Computed properties of Pb2ZnNBi (P21/m)

Pb2ZnNBi was built from Sr2ZnNBi (P21/m; itself a constructed crystal) by replacing Sr by Pb.

PBEsol: plane-wave DFT (our DFT code), gave the structure
HSE06: hybrid DFT (our DFT code), relaxed for itself
PET-OMat-S: machine-learned potential, relaxed for itself

Computing times, on virtual CPUs of a shared Intel Xeon server
Method | k-points | One run
PBEsol (our DFT code) | 5×7×4 | 93 s on 1 CPU
r2SCAN (VASP) | 5×7×4 | not given
M06-SX (VASP) | 3×4×2 | not given
HSE06 (our DFT code) | 5×7×4 | 2 min on 6 CPUs
PET-OMat-S | n/a | under 1 s on 1 CPU
One run is the wall time to compute the 10-atom cell from scratch, at fixed geometry with those k-points, plus any analysis of its bands, orbitals and charges, which differs between methods.

An atom moved by 1.3 Å as the cell relaxed, so its bonds may not be those that it was built with. The cell's proportions changed by 48% as it relaxed. HSE06 tends to make a metal's bands too wide and its moments too large, so a GGA is often nearer to measurement. The density of states is a broadened average over interpolated bands, and can be 20% or more from the value at the Fermi level itself.

Monoclinic, P21/m (No. 11), with a = 6.601 Å, b = 3.611 Å, c = 10.822 Å, β = 105.1°
N 2e (0.857, 1/4, 0.0550)
Zn 2e (0.790, 1/4, 0.2117)
Pb 2e (0.150, 3/4, 0.3685), 2e (0.224, 1/4, 0.0812)
Bi 2e (0.339, 1/4, 0.6201)

Property | Method and value
Formation energy (eV/atom) | PBEsol gives 0.276, HSE06 gives 0.315, PET-OMat-S gives 0.242
Volume per atom (Å³) | PBEsol gives 24.91, HSE06 gives 27.21, PET-OMat-S gives 26.88
Bulk modulus (GPa) | PBEsol gives 24, PET-OMat-S gives 22
Density of states at E_F (states/eV per atom) | PBEsol gives 0.31, HSE06 gives 0.20
Shear modulus (GPa) | PBEsol gives 9, PET-OMat-S gives 9
Debye temperature from elasticity (K) | PBEsol gives 113, PET-OMat-S gives 115
Highest phonon at Γ (cm⁻¹) | PBEsol gives 629, PET-OMat-S gives 615

It has no band gap in PBEsol, and the states at the Fermi level are mainly Bi p and Pb p. It has none in HSE06 either. With 6×10×5 k-points in place of 5×7×4, PBEsol gives a density of states at E_F of 0.24 states/eV per atom.

At 0 K, PBEsol finds no imaginary vibration at the zone centre. In PBEsol it is unstable against its elements.